Relaxed point defects in BaTi6O13 (P-1)

Each is one defect in a periodic cell, named by the atoms that it adds and removes. Nearby atoms may have rearranged, and its site needn't be the most stable one. Unless it was free, the lattice is the bulk crystal's, which may come from another functional.

N in place of one O atom (Ba6NO77Ti36, charge +1), loosely relaxed in r2SCAN:
120
Lattice="-4.865 1.95 9.3231 -6.4696 4.5914 -9.3515 -11.1079 -6.6415 -0.0006" pbc="T T T"
Ba -15.917 -1.613 -8.202
O -13.662 0.159 -8.057
Ti -12.696 -1.121 -7.01
Ti -8.485 2.641 -7.038
Ti -13.096 1.867 -6.761
N -11.638 0.495 -6.376
O -7.736 4.312 -6.02
O -7.244 1.462 -5.867
O -14.708 1.422 -5.826
O -5.097 3.438 -5.826
O -14.117 -1.32 -5.73
O -9.854 2.447 -5.689
O -16.826 -0.426 -5.611
O -9.282 -0.446 -5.603
Ti -17.526 -2.106 -4.727
Ti -7.524 -0.007 -4.679
Ti -10.482 0.785 -4.711
Ti -10.885 3.737 -4.703
Ti -14.54 -2.942 -4.595
Ti -15.067 0.004 -4.614
O -11.574 2.048 -3.761
O -15.718 -1.699 -3.748
O -10.965 -0.746 -3.665
O -4.018 2.146 -3.653
O -18.438 -0.801 -3.639
O -8.831 1.108 -3.558
O -16.339 1.071 -3.506
O -14.187 3.032 -3.472
O -6.689 3.079 -3.515
O -13.059 -2.606 -3.445
O -13.7 0.224 -3.37
O -6.178 0.265 -3.381
O -9.452 3.987 -3.444
Ti -11.946 -3.946 -2.623
Ti -8.34 2.671 -2.627
Ti -12.916 1.888 -2.324
Ti -5.452 1.926 -2.307
Ti -20.197 -1.102 -2.222
Ti -12.703 -1.067 -2.203
Ti -5.264 -1.006 -2.216
O -19.547 0.468 -1.408
O -12.057 0.512 -1.392
O -4.593 0.551 -1.378
O -7.865 4.316 -1.353
O -10.767 -4.799 -1.316
O -11.475 -2.271 -1.337
Ba -16.775 -0.607 -1.282
O -7.14 1.801 -1.325
O -12.342 3.266 -1.251
O -15.993 -3.333 -1.213
O -8.497 -3.318 -1.209
Ba -9.254 -0.51 -1.232
O -14.619 1.785 -1.215
O -13.227 -4.129 -1.117
O -14.064 -1.403 -1.052
O -6.607 -1.382 -1.081
O -9.603 2.451 -1.115
O -10.441 5.198 -1.058
O -17.006 2.403 -0.989
Ti -14.493 -3.11 -0.207
Ti -7.037 -3.089 -0.155
Ti -10.865 3.486 -0.208
Ti -15.409 3.164 0.137
Ti -11.57 -3.585 0.163
Ti -7.95 2.989 0.161
O -12.024 -5.292 1
O -5.415 -2.419 1.027
O -8.382 1.289 1.011
O -12.839 -2.562 1.072
O -13.881 3.249 1.133
O -9.205 4.028 1.06
O -10.087 -3.378 1.188
Ba -13.187 0.433 1.201
Ba -5.722 0.428 1.193
O -6.451 3.213 1.165
O -14.595 -4.43 1.285
O -15.294 -1.902 1.286
O -7.83 -1.904 1.3
O -17.791 -0.671 1.26
O -10.959 2.16 1.288
O -11.638 4.706 1.279
O -10.388 -0.636 1.368
O -2.897 -0.584 1.352
O -15.957 1.814 1.784
Ti -9.737 0.944 2.173
Ti -2.281 0.997 2.151
Ti -16.991 -2.072 2.288
Ti -9.553 -2.013 2.325
Ti -14.096 -2.753 2.571
Ti -10.46 3.834 2.575
O -13.028 -4.111 3.412
O -16.31 -0.415 3.37
O -8.762 -0.353 3.354
O -9.384 2.485 3.408
O -15.758 -3.198 3.454
O -13.591 -1.222 3.507
O -6.111 -1.182 3.519
O -18.437 -2.249 3.605
O -11.469 0.626 3.602
O -4.017 0.676 3.59
O -10.928 -2.245 3.652
O -6.736 1.572 3.709
Ti -11.597 -3.857 4.626
Ti -14.942 -0.121 4.587
Ti -7.43 -0.107 4.647
Ti -7.916 2.731 4.606
Ti -11.909 -0.892 4.701
Ti -4.919 1.99 4.68
O -13.066 0.28 5.601
O -5.618 0.325 5.582
O -12.519 -2.522 5.678
O -8.333 1.22 5.699
O -17.34 -3.538 5.773
O -15.169 -1.578 5.817
O -14.691 -4.401 5.949
O -10.436 -0.669 5.941
Ti -9.354 -1.986 6.774
Ti -13.923 -2.733 7.005
O -8.839 -0.239 8.031
Ba -6.639 1.502 8.086

N in place of one O atom (Ba6NO77Ti36, charge +3), loosely relaxed in r2SCAN:
120
Lattice="-4.865 1.95 9.3231 -6.4696 4.5914 -9.3515 -11.1079 -6.6415 -0.0006" pbc="T T T"
Ba -15.759 -1.629 -8.169
O -13.572 0.201 -8.028
Ti -8.485 2.622 -7.055
Ti -13.084 1.864 -6.737
O -7.769 4.288 -5.969
O -11.994 0.525 -5.915
O -14.743 1.464 -5.858
O -7.267 1.482 -5.869
O -5.109 3.454 -5.852
O -14.094 -1.304 -5.72
O -9.929 2.421 -5.714
O -16.814 -0.405 -5.627
O -9.353 -0.386 -5.602
Ti -14.592 -2.883 -4.775
Ti -10.487 0.867 -4.79
Ti -17.542 -2.089 -4.685
Ti -15.147 -0.01 -4.749
Ti -7.516 0.045 -4.617
Ti -10.908 3.754 -4.621
O -15.69 -1.681 -3.758
O -4.034 2.158 -3.681
O -18.426 -0.774 -3.634
O -10.95 -0.703 -3.591
O -11.505 2.113 -3.648
O -13.063 -2.736 -3.516
O -16.342 1.084 -3.547
O -8.829 1.137 -3.547
O -6.667 3.1 -3.507
O -9.413 4.017 -3.457
O -6.185 0.29 -3.36
O -13.629 0.361 -3.39
Ti -12.633 -1.072 -2.822
Ti -11.999 -4.036 -2.606
Ti -13.124 2.108 -2.553
Ti -8.328 2.689 -2.615
Ti -5.41 1.978 -2.3
Ti -20.189 -1.08 -2.218
Ti -5.203 -0.993 -2.181
O -19.551 0.502 -1.401
O -4.555 0.586 -1.377
O -14.63 1.778 -1.38
O -10.748 -4.7 -1.264
O -7.097 1.852 -1.313
O -7.868 4.352 -1.342
O -15.898 -3.256 -1.249
O -8.503 -3.262 -1.194
O -11.543 -2.061 -1.209
Ba -16.707 -0.548 -1.217
Ba -9.155 -0.478 -1.215
O -12.334 3.082 -1.199
O -13.178 -4.164 -1.082
O -13.765 -1.439 -1.096
O -17.111 2.426 -1.111
O -9.582 2.44 -1.12
O -10.462 5.18 -1.09
O -6.561 -1.356 -1.025
N -12.41 -0.956 -0.904
Ti -10.853 3.48 -0.237
Ti -14.46 -3.173 -0.142
Ti -7.048 -3.042 -0.143
Ti -15.43 2.993 0.157
Ti -7.925 3.017 0.17
Ti -11.572 -3.755 0.289
O -15.855 1.284 0.989
O -8.361 1.316 1.01
O -12.003 -5.353 1.105
O -12.84 -2.623 1.112
O -5.358 -2.531 1.1
O -9.215 4.043 1.052
O -10.058 -3.396 1.211
Ba -5.708 0.42 1.187
O -13.933 3.217 1.154
O -6.42 3.259 1.151
O -14.6 -4.453 1.3
O -15.267 -1.902 1.267
O -7.818 -1.871 1.296
O -10.368 -0.612 1.345
Ba -13.203 0.506 1.306
O -10.95 2.181 1.292
O -11.686 4.691 1.254
O -17.846 -0.638 1.355
O -2.917 -0.583 1.386
Ti -17.208 0.943 2.15
Ti -9.729 0.959 2.151
Ti -17.001 -2.03 2.288
Ti -9.545 -1.991 2.294
Ti -2.33 0.947 2.267
Ti -10.489 3.82 2.545
Ti -14.091 -2.748 2.581
O -8.772 -0.326 3.334
O -16.222 -0.343 3.354
O -9.397 2.504 3.4
O -13.042 -4.102 3.451
O -15.75 -3.167 3.476
O -13.589 -1.199 3.528
O -6.113 -1.177 3.534
O -18.425 -2.264 3.593
O -10.952 -2.217 3.635
O -11.488 0.672 3.585
O -3.997 0.692 3.61
O -6.724 1.599 3.705
Ti -7.419 0.018 4.54
Ti -11.857 -0.832 4.644
Ti -14.86 -0.152 4.605
Ti -7.981 2.795 4.634
Ti -11.619 -3.799 4.659
Ti -4.897 2.019 4.667
O -13.083 0.319 5.576
O -5.608 0.336 5.604
O -12.506 -2.479 5.695
O -8.337 1.255 5.69
O -7.764 -1.448 5.822
O -6.238 3.065 5.811
O -15.208 -1.523 5.87
O -10.443 -0.58 5.891
O -14.7 -4.346 5.969
Ti -9.498 -1.962 6.769
Ti -13.902 -2.692 7.018
O -8.876 -0.289 8.012
Ba -6.659 1.434 8.139

N in place of one O atom (Ba6NO77Ti36, atomic moments summing to 0.7 μB), loosely relaxed in r2SCAN:
120
Lattice="-4.865 1.95 9.3231 -6.4696 4.5914 -9.3515 -11.1079 -6.6415 -0.0006" pbc="T T T"
Ba -15.823 -1.6 -8.148
O -13.617 0.164 -8.091
Ti -8.52 2.623 -7.027
Ti -13.124 1.918 -6.772
O -7.752 4.288 -5.99
N -11.999 0.498 -5.928
O -14.744 1.44 -5.869
O -7.264 1.472 -5.847
O -5.093 3.439 -5.827
O -14.092 -1.324 -5.746
O -9.928 2.391 -5.7
O -16.828 -0.432 -5.627
O -9.336 -0.403 -5.591
Ti -14.494 -2.872 -4.66
Ti -17.514 -2.099 -4.716
Ti -15.013 -0.019 -4.665
Ti -10.876 3.75 -4.669
Ti -7.526 0.007 -4.643
Ti -10.517 0.793 -4.64
O -15.698 -1.685 -3.76
O -4.017 2.159 -3.653
O -18.42 -0.789 -3.635
O -10.953 -0.756 -3.615
O -11.501 2.128 -3.644
O -16.326 1.081 -3.549
O -8.812 1.114 -3.507
O -6.673 3.085 -3.504
O -9.417 4.002 -3.45
O -13.044 -2.603 -3.446
O -13.662 0.236 -3.396
O -6.179 0.261 -3.363
Ti -11.95 -3.944 -2.612
Ti -8.319 2.674 -2.605
Ti -12.915 1.904 -2.329
Ti -5.426 1.927 -2.326
Ti -20.178 -1.099 -2.206
Ti -12.686 -1.061 -2.202
Ti -5.214 -1.03 -2.178
O -19.539 0.48 -1.401
O -12.063 0.518 -1.385
O -4.572 0.55 -1.372
O -10.763 -4.798 -1.312
O -11.474 -2.273 -1.325
O -14.623 1.776 -1.32
O -7.126 1.815 -1.306
O -7.85 4.334 -1.329
O -15.985 -3.338 -1.21
O -8.515 -3.305 -1.217
Ba -16.731 -0.542 -1.244
Ba -9.239 -0.502 -1.212
O -12.365 3.27 -1.207
O -13.223 -4.139 -1.104
O -14.058 -1.406 -1.055
O -17.08 2.436 -1.125
O -9.597 2.466 -1.105
O -10.432 5.2 -1.051
O -6.571 -1.377 -1.024
Ti -14.493 -3.106 -0.203
Ti -7.039 -3.095 -0.191
Ti -10.867 3.491 -0.2
Ti -11.574 -3.605 0.17
Ti -15.419 2.973 0.153
Ti -7.94 3.001 0.178
O -12.009 -5.312 1.019
O -15.873 1.273 1.012
O -8.383 1.301 1.023
O -12.838 -2.57 1.076
O -5.365 -2.562 1.125
O -9.216 4.033 1.074
O -10.087 -3.377 1.186
Ba -13.194 0.398 1.192
Ba -5.703 0.446 1.204
O -13.936 3.199 1.175
O -6.444 3.211 1.181
O -14.584 -4.442 1.298
O -15.3 -1.921 1.281
O -7.859 -1.875 1.26
O -17.888 -0.702 1.33
O -10.965 2.169 1.298
O -11.679 4.689 1.284
O -10.394 -0.615 1.361
O -2.904 -0.591 1.372
Ti -17.27 0.92 2.119
Ti -9.748 0.96 2.18
Ti -2.264 0.99 2.175
Ti -17.013 -2.032 2.29
Ti -9.549 -1.999 2.299
Ti -14.105 -2.768 2.582
Ti -10.482 3.843 2.582
O -16.244 -0.392 3.327
O -13.014 -4.11 3.416
O -8.766 -0.336 3.352
O -9.392 2.501 3.418
O -15.747 -3.197 3.476
O -13.589 -1.22 3.505
O -6.112 -1.159 3.518
O -18.414 -2.26 3.626
O -10.936 -2.226 3.635
O -11.486 0.649 3.596
O -4.009 0.683 3.605
O -6.731 1.587 3.726
Ti -11.562 -3.848 4.633
Ti -14.917 -0.116 4.595
Ti -7.427 -0.083 4.638
Ti -7.934 2.762 4.635
Ti -11.894 -0.884 4.678
Ti -4.922 2.001 4.68
O -13.079 0.291 5.587
O -5.608 0.326 5.597
O -12.512 -2.509 5.675
O -8.326 1.232 5.717
O -17.338 -3.542 5.796
O -15.173 -1.579 5.816
O -7.697 -1.543 5.84
O -10.43 -0.62 5.895
O -14.684 -4.398 5.961
Ti -9.357 -1.967 6.724
Ti -13.924 -2.736 6.99
O -8.858 -0.289 8.025
Ba -6.633 1.484 8.112

N in place of one O atom (Ba6NO77Ti36, charge +2, atomic moments summing to 0.7 μB), loosely relaxed in r2SCAN:
120
Lattice="-4.865 1.95 9.3231 -6.4696 4.5914 -9.3515 -11.1079 -6.6415 -0.0006" pbc="T T T"
Ba -15.811 -1.581 -8.127
O -13.571 0.199 -8.046
Ti -8.517 2.646 -7.065
Ti -13.075 1.874 -6.771
O -7.754 4.287 -6.008
O -12.01 0.525 -5.922
O -14.74 1.45 -5.876
O -14.139 -1.317 -5.76
O -7.289 1.487 -5.835
O -5.1 3.441 -5.825
O -9.934 2.403 -5.735
O -16.837 -0.423 -5.639
O -9.372 -0.386 -5.601
Ti -15.13 -0.035 -4.77
Ti -17.533 -2.104 -4.721
Ti -10.541 0.803 -4.72
Ti -10.896 3.751 -4.711
Ti -14.506 -2.832 -4.646
Ti -7.541 0.02 -4.604
O -15.727 -1.682 -3.759
O -11.559 2.145 -3.692
O -18.446 -0.791 -3.641
O -10.957 -0.713 -3.577
O -16.35 1.078 -3.557
O -4.003 2.186 -3.644
O -8.855 1.13 -3.537
O -6.665 3.089 -3.505
O -9.416 3.98 -3.484
O -13.051 -2.541 -3.409
O -13.681 0.193 -3.432
O -6.193 0.3 -3.363
Ti -13.172 1.823 -2.688
Ti -11.968 -3.919 -2.597
Ti -8.314 2.68 -2.64
Ti -5.389 1.97 -2.309
Ti -20.256 -1.14 -2.222
Ti -12.628 -1.043 -2.214
Ti -5.209 -1.003 -2.192
O -19.629 0.426 -1.372
O -4.556 0.578 -1.377
O -14.63 1.834 -1.407
O -10.788 -4.79 -1.306
O -11.45 -2.245 -1.316
N -11.954 0.71 -1.277
O -7.092 1.834 -1.3
O -7.897 4.337 -1.349
O -15.964 -3.282 -1.206
O -8.511 -3.328 -1.184
Ba -16.771 -0.536 -1.245
Ba -9.158 -0.516 -1.194
O -10.606 5.01 -1.181
O -13.225 -4.096 -1.088
O -12.059 2.002 -1.059
O -17.102 2.429 -1.132
O -9.543 2.413 -1.112
O -6.563 -1.37 -1.035
O -13.999 -1.327 -1.04
Ti -7.038 -3.059 -0.17
Ti -14.476 -3.023 -0.193
Ti -10.71 3.422 -0.112
Ti -15.409 2.989 0.122
Ti -7.86 2.952 0.146
Ti -11.57 -3.567 0.195
O -12.01 -5.283 1.027
O -15.844 1.294 0.987
O -8.351 1.312 1.037
O -9.254 3.991 0.998
O -12.829 -2.535 1.096
O -5.343 -2.536 1.081
O -13.882 3.241 1.063
O -10.071 -3.369 1.199
Ba -5.669 0.433 1.201
O -6.431 3.267 1.184
O -14.573 -4.398 1.313
O -15.291 -1.879 1.297
O -7.818 -1.877 1.284
Ba -13.229 0.415 1.308
O -11.669 4.667 1.269
O -17.857 -0.632 1.353
O -10.367 -0.61 1.366
O -2.902 -0.561 1.362
O -10.963 2.161 1.376
Ti -17.208 0.953 2.144
Ti -9.718 0.949 2.191
Ti -2.262 1.022 2.183
Ti -17.011 -1.993 2.319
Ti -9.538 -1.996 2.319
Ti -14.127 -2.769 2.595
Ti -10.527 3.826 2.636
O -13.029 -4.099 3.434
O -16.248 -0.342 3.352
O -8.767 -0.325 3.351
O -9.378 2.526 3.418
O -15.762 -3.164 3.49
O -13.607 -1.212 3.542
O -6.111 -1.163 3.495
O -18.413 -2.221 3.636
O -10.949 -2.214 3.645
O -11.502 0.661 3.608
O -4.024 0.7 3.6
O -6.733 1.616 3.713
Ti -11.916 -0.866 4.633
Ti -7.418 -0.01 4.604
Ti -7.937 2.808 4.634
Ti -11.62 -3.828 4.687
Ti -14.919 -0.105 4.656
Ti -4.937 2.013 4.682
O -13.108 0.318 5.591
O -5.628 0.325 5.586
O -12.521 -2.512 5.708
O -8.331 1.261 5.7
O -17.343 -3.511 5.798
O -15.182 -1.566 5.84
O -7.784 -1.521 5.754
O -10.472 -0.571 5.883
O -14.706 -4.402 5.965
Ti -9.493 -1.941 6.715
Ti -13.95 -2.749 7.03
O -8.862 -0.271 7.98
Ba -6.665 1.607 8.135

N in place of one O atom (Ba12NO155Ti72, charge -1), relaxed in r2SCAN:
240
Lattice="6.243 8.5915 9.3237 -2.8426 11.1996 -9.3606 -14.9617 -0.0667 -0.0193" pbc="T T T"
Ba -16.038 11.596 -8.169
Ba -8.555 11.632 -8.161
O -13.227 10.583 -8.003
O -5.744 10.616 -7.99
Ti -12.596 12.16 -7.189
Ti -5.112 12.193 -7.18
Ti -12.374 9.199 -7.053
Ti -4.89 9.232 -7.041
Ti -9.467 8.471 -6.774
Ti -1.981 8.503 -6.76
O -11.609 10.868 -6.014
O -4.129 10.903 -5.999
O -12.237 13.704 -5.951
O -15.865 7.091 -5.934
O -8.386 7.127 -5.929
O -11.12 8.051 -5.876
O -3.639 8.084 -5.862
O -4.757 13.736 -5.938
O -8.95 10.013 -5.85
O -1.478 10.048 -5.838
O -14.338 11.853 -5.772
O -6.857 11.881 -5.759
O -13.784 8.973 -5.736
O -6.298 9.01 -5.715
O -9.57 12.784 -5.641
O -2.1 12.819 -5.632
Ti -11.397 6.599 -4.667
Ti -3.912 6.626 -4.662
Ti -14.406 7.36 -4.72
Ti -6.934 7.389 -4.71
Ti -14.713 10.323 -4.679
Ti -7.251 10.348 -4.677
Ti -10.265 11.116 -4.733
Ti -2.778 11.148 -4.725
Ti -7.769 13.196 -4.681
Ti -0.276 13.235 -4.664
Ti -10.784 13.969 -4.727
Ti -3.296 13.995 -4.718
O -12.082 4.922 -3.761
O -8.453 11.526 -3.77
O -0.971 11.563 -3.764
O -4.604 4.955 -3.75
O -7.88 8.728 -3.672
O -0.401 8.76 -3.664
O -11.172 12.423 -3.664
O -11.713 15.31 -3.707
O -4.257 15.334 -3.684
O -14.801 5.824 -3.64
O -7.321 5.856 -3.63
O -12.701 7.693 -3.557
O -3.691 12.464 -3.64
O -9.075 14.3 -3.565
O -1.601 14.334 -3.557
O 0.529 16.324 -3.555
O -5.225 7.727 -3.543
O -10.533 9.654 -3.529
O -3.059 9.691 -3.516
O -13.271 10.558 -3.492
O -5.795 10.613 -3.46
O -6.916 16.267 -3.534
O -10.045 6.835 -3.396
O -2.571 6.871 -3.382
O -13.91 13.425 -3.408
O -6.423 13.446 -3.402
Ti -12.195 9.26 -2.631
Ti -4.708 9.272 -2.623
Ti -8.571 15.846 -2.637
Ti -1.059 15.881 -2.641
Ti -5.664 15.116 -2.358
Ti -9.297 8.505 -2.344
Ti -1.803 8.545 -2.338
Ti -13.096 15.031 -2.314
Ti -9.068 5.547 -2.209
Ti -1.589 5.582 -2.199
Ti -12.889 12.187 -2.198
Ti -5.441 12.157 -2.219
O -8.431 7.121 -1.4
O -0.954 7.158 -1.389
O -11.691 10.869 -1.352
N -12.254 13.71 -1.381
O -4.808 13.734 -1.408
O -8.075 17.527 -1.357
O -14.624 1.782 -1.325
O -7.144 1.814 -1.316
O -7.855 4.336 -1.33
O -0.375 4.373 -1.32
O -10.987 8.367 -1.336
O -3.516 8.42 -1.326
O -4.225 10.947 -1.34
O -7.368 14.997 -1.345
O 0.097 15.043 -1.324
O -0.604 17.563 -1.345
O -12.37 3.273 -1.218
O -4.888 3.306 -1.206
Ba -13.103 6.088 -1.241
Ba -5.626 6.112 -1.231
O -8.737 9.875 -1.224
O -1.265 9.908 -1.213
Ba -9.496 12.686 -1.241
Ba -1.985 12.723 -1.24
O -12.606 16.529 -1.247
O -5.111 16.487 -1.238
O -9.607 2.471 -1.11
O -2.126 2.506 -1.1
O -10.437 5.201 -1.061
O -13.459 9.032 -1.128
O -5.976 9.078 -1.118
O -6.807 11.809 -1.067
O -9.822 15.666 -1.137
O -2.354 15.688 -1.128
O -10.656 18.393 -1.074
O -3.186 18.424 -1.074
O -2.957 5.236 -1.048
O 0.66 11.833 -1.038
Ti -10.882 3.503 -0.207
Ti -3.398 3.536 -0.196
Ti -7.247 10.113 -0.218
Ti 0.244 10.166 -0.225
Ti -11.133 16.674 -0.242
Ti -3.613 16.716 -0.231
Ti -11.794 9.586 0.137
Ti -8.179 16.198 0.142
Ti -0.684 16.217 0.144
Ti -7.949 3.006 0.169
Ti -0.465 3.042 0.179
Ti -4.317 9.615 0.158
O -8.384 1.307 1.019
O -0.903 1.341 1.028
O -12.232 7.874 0.995
O -4.756 7.916 1.011
O -8.612 14.493 0.992
O -1.134 14.523 1.006
O -9.218 4.041 1.07
O -1.735 4.075 1.082
O -5.587 10.649 1.061
O 1.898 10.674 1.078
O -6.676 16.42 1.145
O -9.435 17.228 1.054
O -1.963 17.253 1.05
O -6.454 3.24 1.175
O 1.025 3.275 1.187
Ba -9.57 7.012 1.18
Ba -2.078 7.047 1.195
O -10.304 9.81 1.161
O -2.827 9.844 1.171
Ba -5.944 13.62 1.168
Ba 1.533 13.633 1.185
O 0.799 16.453 1.166
O -10.966 2.17 1.288
O -3.484 2.203 1.301
O -11.679 4.695 1.275
O -4.196 4.729 1.287
O -6.755 5.992 1.348
O -7.337 8.78 1.282
O 0.147 8.814 1.302
O -8.049 11.305 1.268
O -0.575 11.334 1.288
O -10.608 12.564 1.34
O -3.131 12.597 1.341
O -11.191 15.357 1.27
O -3.714 15.385 1.274
O -4.424 17.912 1.26
O 3.057 17.944 1.271
O 0.721 6.025 1.357
Ti -9.98 14.147 2.142
Ti -6.125 7.57 2.162
Ti 1.364 7.608 2.162
Ti -2.502 14.177 2.152
Ti -5.904 4.611 2.301
Ti 1.574 4.65 2.312
Ti -9.761 11.18 2.282
Ti -2.276 11.217 2.292
Ti -10.483 3.847 2.577
Ti -2.998 3.879 2.588
Ti -6.855 10.455 2.565
Ti 0.626 10.478 2.571
O -5.143 6.278 3.344
O 2.337 6.311 3.346
O -8.993 12.853 3.326
O -1.518 12.885 3.337
O -5.768 9.113 3.403
O 1.714 9.141 3.417
O -12.132 3.426 3.465
O -4.65 3.458 3.477
O -9.968 5.394 3.489
O -2.49 5.424 3.507
O -8.502 10.037 3.46
O -1.028 10.065 3.474
O -6.339 11.999 3.486
O 1.138 12.023 3.503
O -7.307 4.389 3.619
O 0.168 4.423 3.635
O -7.87 7.261 3.582
O -0.395 7.291 3.598
O -11.165 10.967 3.607
O -3.685 10.997 3.617
O -4.247 13.868 3.572
O 3.236 13.9 3.586
O -10.587 8.175 3.7
O -3.111 8.197 3.712
O -6.963 14.768 3.693
O 0.517 14.803 3.707
Ti -11.285 6.486 4.614
Ti -3.801 6.526 4.626
Ti -4.313 9.375 4.621
Ti 3.171 9.404 4.628
Ti -7.654 13.101 4.603
Ti -0.171 13.131 4.611
Ti -8.267 5.72 4.671
Ti -0.781 5.76 4.682
Ti -8.777 8.571 4.66
Ti -1.298 8.607 4.674
Ti -4.635 12.339 4.653
Ti 2.842 12.368 4.665
O -9.468 6.907 5.566
O -1.993 6.939 5.584
O -4.704 7.844 5.701
O 2.773 7.88 5.71
O -5.267 10.714 5.659
O 2.217 10.747 5.674
O -10.088 9.679 5.781
O -2.612 9.71 5.791
O -7.927 11.642 5.806
O -0.447 11.675 5.817
O -6.806 5.994 5.883
O 0.659 6.026 5.9
O -7.437 8.825 5.943
O -3.18 12.596 5.871
O 4.299 12.631 5.882
O 0.044 8.86 5.952
Ti -9.578 11.223 6.7
Ti -2.097 11.255 6.711
Ti -6.674 10.489 6.982
Ti 0.809 10.523 6.992
Ti -6.458 7.529 7.132
Ti 1.027 7.561 7.135
O -5.819 9.114 7.934
O 1.658 9.146 7.945
Ba -3.009 8.089 8.103
Ba 4.472 8.119 8.107

Al in place of one Ti atom (AlBa6O78Ti35, charge +1), loosely relaxed in r2SCAN:
120
Lattice="-4.865 1.95 9.3231 -6.4696 4.5914 -9.3515 -11.1079 -6.6415 -0.0006" pbc="T T T"
Ba -15.75 -1.611 -8.216
O -13.576 0.186 -8.046
Ti -8.514 2.631 -7.044
Ti -13.094 1.866 -6.748
O -7.737 4.291 -6.01
O -12.014 0.521 -5.92
O -14.75 1.439 -5.862
O -7.272 1.482 -5.876
O -5.111 3.454 -5.817
O -14.113 -1.325 -5.742
O -9.919 2.417 -5.729
O -16.84 -0.423 -5.611
O -9.348 -0.382 -5.609
Ti -14.482 -2.847 -4.661
Ti -17.514 -2.105 -4.724
Ti -7.546 0.027 -4.664
Ti -10.568 0.783 -4.708
Ti -10.863 3.763 -4.684
Ti -15.013 -0.014 -4.639
O -15.712 -1.676 -3.756
O -11.482 2.141 -3.665
O -4.047 2.175 -3.653
O -18.468 -0.778 -3.629
O -10.953 -0.741 -3.626
O -16.326 1.103 -3.54
O -8.859 1.129 -3.539
O -9.397 4.071 -3.482
O -13.054 -2.587 -3.438
O -13.668 0.254 -3.381
O -6.232 0.303 -3.356
O -6.745 3.156 -3.446
Ti -11.957 -3.937 -2.614
Al -20.013 -0.955 -2.633
Ti -8.443 2.662 -2.616
Ti -12.887 1.949 -2.327
Ti -5.435 1.983 -2.335
Ti -12.698 -1.035 -2.198
Ti -5.248 -1 -2.191
O -19.529 0.478 -1.529
O -12.066 0.551 -1.383
O -4.603 0.585 -1.381
O -10.774 -4.804 -1.314
O -11.484 -2.265 -1.324
O -14.591 1.826 -1.319
O -7.15 1.951 -1.289
O -12.266 3.362 -1.263
O -15.997 -3.284 -1.222
O -8.509 -3.304 -1.177
Ba -16.755 -0.473 -1.225
Ba -9.275 -0.544 -1.212
O -8.28 4.452 -1.211
O -13.234 -4.128 -1.104
O -9.602 2.321 -1.082
O -17.067 2.448 -1.119
O -9.717 4.927 -1.062
O -14.06 -1.379 -1.046
O -6.593 -1.357 -1.029
Ti -14.504 -3.089 -0.205
Ti -7.013 -3.076 -0.181
Ti -10.846 3.358 -0.12
Ti -11.58 -3.601 0.167
Ti -15.418 2.995 0.155
Ti -7.976 2.788 0.283
O -12.002 -5.31 1.01
O -15.863 1.287 1.004
O -12.845 -2.569 1.077
O -5.361 -2.527 1.097
O -8.376 1.206 1.117
O -13.907 3.222 1.14
O -10.079 -3.4 1.184
Ba -13.231 0.374 1.192
Ba -5.65 0.387 1.226
O -6.455 3.217 1.172
O -9.21 3.908 1.154
O -11.612 4.691 1.211
O -14.584 -4.434 1.292
O -15.312 -1.909 1.282
O -7.831 -1.887 1.304
O -17.867 -0.647 1.337
O -11.005 2.098 1.282
O -10.403 -0.652 1.386
O -2.885 -0.578 1.352
Ti -17.224 0.927 2.16
Ti -2.25 1.008 2.166
Ti -9.518 -2.052 2.301
Ti -17.026 -2.044 2.283
Ti -9.826 0.87 2.286
Ti -14.119 -2.761 2.581
Ti -10.457 3.857 2.603
O -16.257 -0.362 3.335
O -13.02 -4.103 3.414
O -8.797 -0.354 3.389
O -15.774 -3.177 3.462
O -13.603 -1.213 3.504
O -6.119 -1.182 3.519
O -9.435 2.485 3.454
O -18.439 -2.252 3.614
O -10.945 -2.224 3.636
O -11.49 0.656 3.592
O -4.028 0.692 3.583
O -6.763 1.593 3.719
Ti -11.545 -3.805 4.595
Ti -14.921 -0.119 4.616
Ti -7.413 -0.067 4.642
Ti -7.957 2.77 4.635
Ti -11.921 -0.894 4.706
Ti -4.944 2.011 4.671
O -13.096 0.308 5.579
O -5.616 0.336 5.584
O -12.518 -2.489 5.658
O -8.334 1.242 5.724
O -17.359 -3.529 5.789
O -15.192 -1.563 5.812
O -7.683 -1.523 5.845
O -14.709 -4.411 5.923
O -10.442 -0.602 5.896
Ti -9.339 -1.933 6.721
Ti -13.912 -2.737 7.033
O -8.876 -0.252 8.014
Ba -6.681 1.505 8.1
